Relaxed structures from a DFT study of the 180° domain wall on (10-10) in wurtzite Al0.574Mg0.213Hf0.213N

They can include metastable forms and reference structures, such as a clean host or a free molecule. Learned potentials proposed many of the starting structures, and made any amorphous part.

The alloy with the wall at one place (62 Al, 23 Hf, 23 Mg and 108 N atoms), relaxed in r2SCAN+rVV10:
216
Lattice="10.0426 0 0 0 9.8394 0 -0.1326 1.5856 25.6196" pbc="T T T"
N 2.785 2.413 0.793
N 7.73 8.836 0.829
Al 4.719 2.315 0.945
N 2.646 8.781 0.864
N 7.687 2.526 0.957
Al 9.58 2.451 0.992
N 7.809 5.554 1.012
N 2.772 5.739 1.044
Al 4.663 5.656 1.034
Al 9.758 5.664 1.002
Mg 9.863 8.908 0.965
Al 4.566 8.982 1.014
Mg 2.228 0.724 1.789
N 5.076 0.716 1.795
Mg 7.158 0.713 1.839
N 0.132 0.903 1.764
Hf 2.218 3.973 1.847
N 5.191 4.036 1.907
Al 7.104 4 1.879
N 0.154 4.056 1.89
Al 2.137 7.312 1.867
N 5.172 7.29 1.913
Hf 7.237 7.3 1.922
N 0.225 7.146 2.039
Mg 4.544 0.747 3.747
Hf 9.982 0.715 3.744
Al 9.597 4.072 3.733
N 7.699 4.187 3.698
N 2.777 7.36 3.74
N 2.349 0.617 3.848
N 2.85 3.979 3.793
Al 4.758 3.987 3.784
Al 9.69 7.206 3.85
Al 4.683 7.295 3.763
N 7.849 0.533 3.891
N 7.794 7.23 3.93
N -0.017 2.528 4.625
N 5.335 8.808 4.603
Hf 7.302 2.356 4.739
N 5.265 2.469 4.669
N 0.172 5.591 4.746
Hf 2.237 5.625 4.709
N 5.176 5.667 4.742
Al 2.122 8.89 4.706
Al 7.22 8.851 4.741
Mg 2.143 2.35 4.847
Al 7.12 5.656 4.756
N 0.243 8.675 4.845
N 7.692 5.596 6.593
Al 9.58 5.556 6.583
N 7.672 8.711 6.596
Al 9.576 8.821 6.597
Hf 4.837 8.91 6.577
N 2.725 8.955 6.558
Mg 4.628 2.421 6.67
Mg 9.769 2.388 6.714
N 7.726 2.507 6.677
N 2.825 5.486 6.674
Al 4.752 5.527 6.66
N 2.497 2.335 6.853
Al 2.053 0.676 7.516
N 5.254 0.7 7.469
Mg 7.322 0.744 7.543
N 0.149 7.184 7.454
Hf 2.224 7.243 7.543
Al 7.179 7.157 7.487
Al 2.051 3.956 7.584
Al 7.164 3.988 7.579
N 5.286 4.112 7.644
N 0.165 4.199 7.612
N 5.196 7.122 7.641
N 0.124 10.291 7.592
Mg 5.234 0.804 9.426
N 2.13 4.1 9.43
N 7.449 7.15 9.43
N 2.196 10.365 9.446
Al 0.23 0.683 9.462
Al 0.233 4.002 9.472
Al 5.349 4.03 9.504
N 7.303 3.966 9.525
Al 5.356 7.135 9.512
Hf 0.002 7.199 9.545
N 2.08 7.354 9.546
N 7.336 0.832 9.607
N 9.819 2.339 10.2
Hf 2.696 2.391 10.315
N 4.692 2.513 10.341
N 4.774 8.74 10.349
Al 7.929 2.405 10.399
N 4.909 5.634 10.449
Al 2.799 8.864 10.367
Al 7.754 5.474 10.471
Mg 2.821 5.641 10.499
Hf 7.645 8.992 10.478
N 9.673 5.488 10.581
N 9.724 8.985 10.594
N 2.127 2.419 12.244
Mg 0.053 2.437 12.293
Mg 5.393 2.427 12.258
N 7.583 2.372 12.317
N 7.212 5.529 12.295
Al 5.277 5.552 12.293
N 2.334 8.827 12.26
Al 0.323 5.599 12.419
N 2.137 5.749 12.371
Al 0.348 8.874 12.405
Hf 5.047 8.935 12.383
N 7.14 9.066 12.493
N 4.781 4.083 13.234
Hf 2.537 0.835 13.317
Al 7.879 3.976 13.314
Mg 2.707 4.06 13.318
N 4.756 7.143 13.328
Al 2.761 7.158 13.282
Hf 7.722 7.225 13.327
N 9.763 7.299 13.29
N 4.559 10.644 13.288
Al 7.95 0.828 13.356
N 9.735 4.171 13.412
N 9.897 10.398 13.375
N 2.119 7.273 15.027
N 7.409 10.673 15.124
Al 0.331 4.032 15.172
Hf 5.199 4.005 15.185
N 7.302 3.996 15.162
N 7.2 7.121 15.241
Al 0.263 7.224 15.191
Al 5.264 7.169 15.208
Al 0.159 10.561 15.236
Mg 5.342 10.581 15.2
N 2.182 3.856 15.301
N 2.091 10.703 15.352
N 4.622 8.773 15.984
Al 7.797 2.39 16.059
N 9.703 2.388 16.052
N 9.794 5.644 16.131
N 4.706 5.695 16.087
Hf 2.56 8.883 16.146
Mg 7.863 8.909 16.108
Al 2.768 2.413 16.249
Mg 2.678 5.593 16.216
Al 7.841 5.562 16.198
N -0.026 8.889 16.195
N 4.646 2.336 16.306
N 7.26 5.503 17.923
Hf 0.185 2.387 18.035
N 7.261 2.401 17.969
Al 0.284 5.644 18.011
Hf 5.132 8.834 17.986
N 7.151 8.91 18.019
N 2.216 2.345 18.12
Al 5.257 2.429 18.054
Mg 5.225 5.553 18.067
Al 0.316 8.818 18.076
N 2.17 5.595 18.244
N 2.267 8.896 18.225
N 9.654 4.091 18.884
N 9.822 7.249 18.866
N 4.662 10.643 18.918
Al 7.734 4.088 18.959
Mg 7.73 7.152 18.956
N 4.609 7.26 19.031
Hf 7.729 10.515 19.015
Al 2.725 10.586 19.033
N 4.68 3.825 19.093
Al 2.812 4.005 19.105
Al 2.746 7.158 19.134
N 9.81 10.403 19.066
N 7.171 4.096 20.767
N 2.276 3.939 20.9
Mg 0.236 3.967 20.868
Al 5.256 4.044 20.889
Hf 0.038 7.214 20.907
Mg 5.352 7.161 20.923
N 7.113 10.424 20.947
N 2.308 10.561 20.896
Hf 5.08 10.578 20.939
N 2.147 7.237 20.963
Al 0.35 10.54 20.959
N 7.515 7.271 21.053
N 9.761 2.215 21.752
Mg 7.698 2.418 21.85
Al 2.782 5.532 21.831
N 4.622 5.521 21.768
Al 7.771 5.545 21.826
Al 2.678 8.854 21.824
N 4.554 8.863 21.837
Al 2.761 2.427 21.867
Al 7.827 8.919 21.855
N 9.757 9.014 21.901
N 4.713 2.438 21.991
N 9.671 5.557 21.991
N 2.155 5.47 23.645
N 7.247 5.479 23.641
N 2.213 8.997 23.638
N 7.192 9.032 23.637
N 2.203 2.334 23.708
Hf 0.137 2.38 23.717
Mg 5.17 5.53 23.686
Al 0.311 8.91 23.74
Al 0.267 5.587 23.763
Hf 5.12 8.952 23.788
N 7.229 2.344 23.88
Al 5.315 2.394 23.856
N 9.701 10.44 24.539
Al 2.832 3.964 24.558
Mg 2.625 7.215 24.609
Hf 7.603 7.194 24.583
Al 2.673 10.55 24.628
Al 7.798 10.57 24.628
N 4.711 3.884 24.704
Al 7.66 3.987 24.695
N 9.622 4.115 24.722
N 9.776 7.284 24.656
N 4.608 10.665 24.713
N 4.991 7.268 24.846

The alloy with the wall at one place (62 Al, 23 Hf, 23 Mg and 108 N atoms), relaxed in r2SCAN+rVV10:
216
Lattice="10.0426 0 0 0 9.8394 0 -0.1326 1.5856 25.6196" pbc="T T T"
N 2.791 2.413 0.796
N 7.737 8.835 0.838
Al 4.725 2.315 0.95
N 2.65 8.78 0.867
N 7.694 2.527 0.964
Al 9.587 2.453 0.996
N 7.816 5.555 1.02
N 2.778 5.739 1.049
Al 4.67 5.656 1.04
Al 9.765 5.665 1.008
Mg 9.87 8.905 0.971
Al 4.572 8.982 1.018
Mg 2.232 0.724 1.789
N 5.084 0.716 1.797
Mg 7.167 0.714 1.85
N 0.136 0.902 1.765
Hf 2.227 3.973 1.853
N 5.199 4.036 1.911
Al 7.111 4.002 1.886
N 0.163 4.058 1.894
Al 2.145 7.313 1.873
N 5.179 7.292 1.915
Hf 7.244 7.301 1.933
N 0.233 7.144 2.051
Hf 9.99 0.719 3.747
Mg 4.553 0.751 3.748
Al 9.604 4.08 3.735
N 7.709 4.194 3.704
N 2.785 7.367 3.742
N 2.353 0.621 3.844
N 2.864 3.982 3.798
Al 4.771 3.99 3.79
Al 4.691 7.3 3.764
N 7.859 0.538 3.905
N 7.805 7.236 3.941
Al 9.697 7.211 3.865
N -0.01 2.536 4.621
N 5.349 8.812 4.603
N 5.281 2.472 4.674
Hf 2.241 5.63 4.707
N 5.194 5.676 4.739
Al 2.127 8.898 4.711
Mg 2.149 2.353 4.845
Hf 7.323 2.365 4.75
N 0.176 5.591 4.766
Al 7.14 5.663 4.772
Al 7.233 8.854 4.757
N 0.245 8.685 4.857
N 2.732 8.967 6.548
Al 4.763 5.546 6.644
N 7.707 5.604 6.613
Al 9.605 5.556 6.61
N 7.667 8.71 6.624
Al 9.578 8.836 6.611
Hf 4.84 8.914 6.569
Mg 4.632 2.422 6.661
Mg 9.833 2.412 6.704
N 7.763 2.53 6.687
N 2.837 5.508 6.659
N 2.462 2.34 6.849
N 5.272 0.699 7.478
Mg 7.286 0.776 7.546
N 0.189 7.201 7.459
Al 7.146 7.152 7.53
Hf 2.241 7.258 7.544
Al 2.044 0.683 7.562
Al 2.101 3.967 7.635
Al 7.154 3.995 7.606
N 5.304 4.131 7.635
N 0.137 10.305 7.621
N 0.233 4.228 7.702
N 5.18 7.133 7.669
N 2.819 4.068 9.344
Mg 4.682 0.733 9.358
Al 9.68 0.767 9.415
Al 4.701 4.039 9.396
Al 9.625 3.981 9.448
N 7.73 7.11 9.397
N 2.583 10.371 9.398
N 7.722 3.998 9.464
Al 4.632 7.177 9.499
Hf 9.782 7.153 9.487
N 2.652 7.369 9.515
N 7.788 0.839 9.567
N 0.199 2.369 10.223
N 5.199 2.473 10.246
Hf 2.251 2.359 10.285
Al 7.067 2.425 10.385
Al 7.108 5.506 10.393
N 5.207 5.651 10.436
N 5.239 8.762 10.363
Al 2.071 8.923 10.409
Hf 7.264 8.939 10.359
N 0.122 5.494 10.529
Mg 2.219 5.585 10.505
N 0.084 8.952 10.506
Mg 4.771 2.399 12.206
N 7.734 5.47 12.207
N 2.665 2.355 12.255
N 7.528 2.369 12.262
Mg 9.625 2.425 12.287
Al 9.654 5.474 12.342
Al 4.624 5.636 12.296
N 2.546 8.828 12.278
Hf 4.651 8.807 12.329
N 2.795 5.812 12.391
N 7.726 9.047 12.366
Al 9.656 8.969 12.368
Al 7.121 0.836 13.245
Al 7.127 3.941 13.192
N 5.215 4.124 13.156
Al 1.958 7.193 13.186
N 9.934 7.253 13.214
N 5.215 10.479 13.215
Mg 2.23 4.076 13.279
N 5.362 7.158 13.288
Hf 7.466 7.183 13.3
N 0.103 10.465 13.341
Hf 2.138 10.617 13.333
N 0.124 4.082 13.36
N 2.017 7.261 15.026
Al 9.589 10.546 15.133
N 7.587 10.635 15.092
Al 0.378 3.992 15.18
Hf 5.064 4.027 15.185
N 7.213 3.987 15.151
Al 0.152 7.216 15.223
Al 5.365 7.163 15.227
Mg 5.144 10.529 15.238
N 2.296 3.841 15.33
N 7.317 7.089 15.295
N 2.504 10.663 15.303
N 9.682 2.393 16.031
N 4.655 8.7 16.016
Al 7.742 2.436 16.056
N 9.796 5.585 16.135
N 4.696 5.73 16.084
Hf 2.559 8.852 16.121
Al 7.847 5.501 16.199
Mg 2.659 5.629 16.205
Mg 7.79 8.843 16.174
N 9.943 8.928 16.173
N 4.736 2.343 16.34
Al 2.842 2.377 16.272
N 7.259 5.473 17.928
Hf 0.187 2.362 18.008
N 7.278 2.382 17.981
Al 0.283 5.62 18.012
Hf 5.108 8.815 18.019
N 2.222 2.327 18.111
Al 5.288 2.424 18.089
Mg 5.223 5.542 18.071
Al 0.306 8.823 18.054
N 7.126 8.892 18.068
N 2.168 5.584 18.241
N 2.262 8.892 18.21
N 9.822 7.242 18.848
N 9.665 4.061 18.884
N 4.657 10.64 18.934
Al 7.746 4.07 18.971
Mg 7.728 7.126 18.96
Hf 7.733 10.502 19.036
Al 2.722 10.575 19.034
N 4.681 3.82 19.104
Al 2.811 3.995 19.103
Al 2.731 7.147 19.135
N 4.595 7.235 19.051
N 9.812 10.395 19.068
N 7.174 4.086 20.776
N 2.277 3.931 20.9
Mg 0.239 3.954 20.869
Al 5.256 4.039 20.899
Hf 0.033 7.208 20.899
Mg 5.352 7.151 20.934
N 2.308 10.552 20.9
N 2.141 7.231 20.965
N 7.114 10.42 20.964
Al 0.353 10.533 20.963
Hf 5.079 10.573 20.952
N 7.518 7.263 21.056
N 9.764 2.206 21.761
Al 2.782 5.526 21.834
N 4.622 5.513 21.779
Al 7.776 5.538 21.833
Al 2.677 8.846 21.828
N 4.554 8.854 21.844
Al 2.761 2.422 21.871
Mg 7.702 2.411 21.862
Al 7.828 8.91 21.863
N 9.759 9.005 21.902
N 4.713 2.433 21.999
N 9.676 5.552 21.989
N 2.157 5.466 23.647
N 7.252 5.474 23.647
N 2.216 8.992 23.642
N 7.196 9.025 23.645
N 2.207 2.329 23.713
Hf 0.14 2.374 23.725
Mg 5.175 5.526 23.694
Al 0.314 8.904 23.743
Al 0.269 5.583 23.764
Hf 5.123 8.946 23.794
N 7.232 2.34 23.889
Al 5.318 2.39 23.863
N 9.705 10.433 24.544
Al 2.836 3.961 24.562
Mg 2.627 7.21 24.614
Hf 7.607 7.189 24.592
Al 2.677 10.545 24.631
Al 7.802 10.565 24.637
N 4.715 3.881 24.709
Al 7.664 3.983 24.702
N 9.626 4.113 24.726
N 9.78 7.28 24.661
N 4.612 10.66 24.717
N 4.997 7.263 24.852

The alloy with the wall at one place (62 Al, 23 Hf, 23 Mg and 108 N atoms), relaxed in r2SCAN+rVV10:
216
Lattice="10.0426 0 0 0 9.8394 0 -0.1326 1.5856 25.6196" pbc="T T T"
N 2.784 2.411 0.796
N 7.731 8.834 0.839
Al 4.719 2.313 0.947
N 2.644 8.778 0.866
Al 9.581 2.45 0.995
N 7.687 2.526 0.964
N 7.808 5.555 1.027
N 2.773 5.737 1.048
Al 4.665 5.655 1.038
Al 9.758 5.663 1.011
Mg 9.864 8.904 0.97
Al 4.566 8.98 1.015
Mg 2.228 0.721 1.789
N 5.078 0.713 1.796
N 0.131 0.901 1.767
Mg 7.161 0.713 1.85
Hf 2.222 3.971 1.853
N 5.194 4.033 1.911
Al 7.106 3.999 1.889
N 0.157 4.055 1.895
Al 2.14 7.311 1.873
N 5.174 7.29 1.915
Hf 7.239 7.302 1.936
N 0.228 7.143 2.053
Mg 4.551 0.748 3.748
Hf 9.987 0.716 3.748
Al 9.601 4.075 3.736
N 7.706 4.188 3.707
N 2.782 7.363 3.742
N 2.351 0.617 3.845
N 2.861 3.978 3.798
Al 4.769 3.986 3.789
Al 4.688 7.297 3.765
N 7.856 0.535 3.907
N 7.803 7.232 3.944
Al 9.695 7.208 3.866
N -0.012 2.532 4.625
N 5.348 8.808 4.604
N 5.28 2.469 4.675
Hf 2.24 5.625 4.707
N 5.194 5.672 4.74
Al 2.126 8.894 4.712
Mg 2.147 2.349 4.845
Hf 7.322 2.361 4.756
N 0.174 5.586 4.766
Al 7.139 5.658 4.773
Al 7.233 8.85 4.759
N 0.243 8.682 4.858
N 2.735 8.961 6.549
Al 4.765 5.538 6.644
N 7.708 5.598 6.615
Al 9.606 5.551 6.61
N 7.668 8.706 6.627
Al 9.581 8.83 6.613
Hf 4.843 8.909 6.571
Mg 4.632 2.417 6.66
Mg 9.835 2.406 6.709
N 7.765 2.523 6.693
N 2.839 5.499 6.659
N 2.46 2.333 6.851
N 5.274 0.696 7.477
Al 7.148 7.146 7.531
N 0.197 7.195 7.455
Hf 2.249 7.25 7.544
Al 2.047 0.676 7.564
Mg 7.289 0.768 7.553
Al 2.1 3.962 7.635
Al 7.159 3.989 7.612
N 5.308 4.124 7.637
N 0.14 10.296 7.628
N 0.233 4.226 7.709
N 5.181 7.124 7.67
N 2.823 4.061 9.341
Mg 4.694 0.726 9.358
Al 9.686 0.76 9.422
Al 4.705 4.032 9.395
N 7.736 7.102 9.393
N 2.588 10.362 9.402
N 7.723 3.991 9.475
Al 9.628 3.976 9.458
Hf 9.787 7.141 9.483
Al 4.642 7.167 9.501
N 2.66 7.356 9.518
N 7.794 0.832 9.578
N 0.21 2.362 10.223
Hf 2.263 2.356 10.287
N 5.195 2.468 10.257
Al 7.069 2.417 10.398
Al 7.117 5.506 10.401
N 5.21 5.638 10.445
N 5.275 8.752 10.35
Al 2.066 8.909 10.401
Hf 7.303 8.927 10.378
N 0.125 5.492 10.537
Mg 2.219 5.572 10.51
N 0.073 8.933 10.521
Mg 4.792 2.42 12.223
N 7.746 5.514 12.211
N 2.573 8.819 12.249
N 2.654 2.368 12.268
N 7.533 2.356 12.267
Mg 9.623 2.398 12.277
Al 4.613 5.579 12.293
Hf 4.657 8.834 12.296
Al 9.666 5.522 12.357
N 2.782 5.738 12.402
Al 9.684 8.919 12.414
N 7.734 9.011 12.406
Al 7.191 3.943 13.223
N 5.306 4.122 13.204
Al 2.013 7.161 13.223
N 5.22 10.487 13.226
Al 7.129 0.839 13.282
Mg 2.088 4.059 13.334
N 0.043 7.247 13.274
N 5.273 7.161 13.305
Hf 7.328 7.177 13.321
N 0.134 10.446 13.349
Hf 2.151 10.598 13.294
N 0.043 4.076 13.364
N 2.648 7.246 14.97
N 7.637 3.995 15.139
Al 9.588 4.071 15.138
Al 4.545 7.169 15.091
N 7.712 10.668 15.095
Hf 4.734 3.971 15.162
Al 9.598 10.543 15.16
Mg 4.745 10.612 15.203
N 2.743 3.848 15.273
N 7.803 7.133 15.256
Al 9.698 7.198 15.279
N 2.642 10.707 15.27
N 0.101 2.372 15.994
N 5.198 5.731 16.006
N 4.775 8.76 16.018
Mg 7.169 8.905 16.021
Al 2.072 2.414 16.141
Al 7.229 2.381 16.077
N 0.102 5.599 16.123
Mg 2.196 5.567 16.148
N 0.178 8.918 16.13
Hf 2.381 8.893 16.122
Al 7.143 5.587 16.16
N 5.362 2.358 16.264
N 7.207 5.479 17.967
Al 0.273 5.637 18.009
Hf 5.028 8.826 18.03
N 7.062 8.886 18.032
N 2.11 2.345 18.094
Hf 0.023 2.387 18.057
Al 5.32 2.423 18.098
N 7.451 2.37 18.057
Mg 5.151 5.542 18.101
Al 0.317 8.819 18.067
N 2.185 5.581 18.242
N 2.293 8.898 18.221
N 9.809 7.253 18.839
N 9.652 4.13 18.919
Mg 7.713 7.145 18.921
N 4.624 10.688 18.911
Al 7.749 4.107 19
Al 2.685 10.623 19.012
N 4.655 3.799 19.086
Al 2.776 3.975 19.08
Al 2.721 7.136 19.145
N 4.569 7.224 19.058
Hf 7.728 10.434 19.052
N 9.802 10.352 19.082
N 7.149 4.093 20.789
N 2.272 3.93 20.895
Mg 0.237 3.966 20.885
Al 5.234 4.038 20.894
Hf 0.005 7.208 20.897
Mg 5.348 7.151 20.925
N 2.298 10.559 20.891
Hf 5.05 10.579 20.936
N 2.116 7.229 20.967
N 7.516 7.268 21.045
N 7.084 10.411 20.974
Al 0.345 10.524 20.965
N 9.749 2.205 21.747
Al 2.768 5.527 21.829
N 4.608 5.516 21.774
Al 7.759 5.542 21.836
Al 2.663 8.845 21.82
N 4.539 8.856 21.833
Al 2.746 2.422 21.87
Mg 7.683 2.408 21.852
Al 7.814 8.91 21.871
N 9.746 9.002 21.91
N 4.7 2.432 21.997
N 9.659 5.556 21.998
N 2.147 5.465 23.646
N 2.207 8.992 23.639
N 2.192 2.329 23.711
Hf 0.124 2.373 23.716
Mg 5.162 5.526 23.69
N 7.239 5.478 23.651
Al 0.304 8.902 23.745
N 7.184 9.024 23.65
Al 0.259 5.586 23.768
Hf 5.109 8.946 23.785
N 7.225 2.34 23.887
Al 5.31 2.389 23.859
N 9.695 10.434 24.543
Al 2.825 3.96 24.56
Mg 2.62 7.21 24.613
Hf 7.593 7.191 24.599
Al 2.666 10.546 24.629
Al 7.792 10.565 24.638
N 4.705 3.879 24.706
Al 7.655 3.984 24.701
N 9.617 4.11 24.725
N 9.77 7.28 24.667
N 4.603 10.659 24.714
N 4.989 7.265 24.849
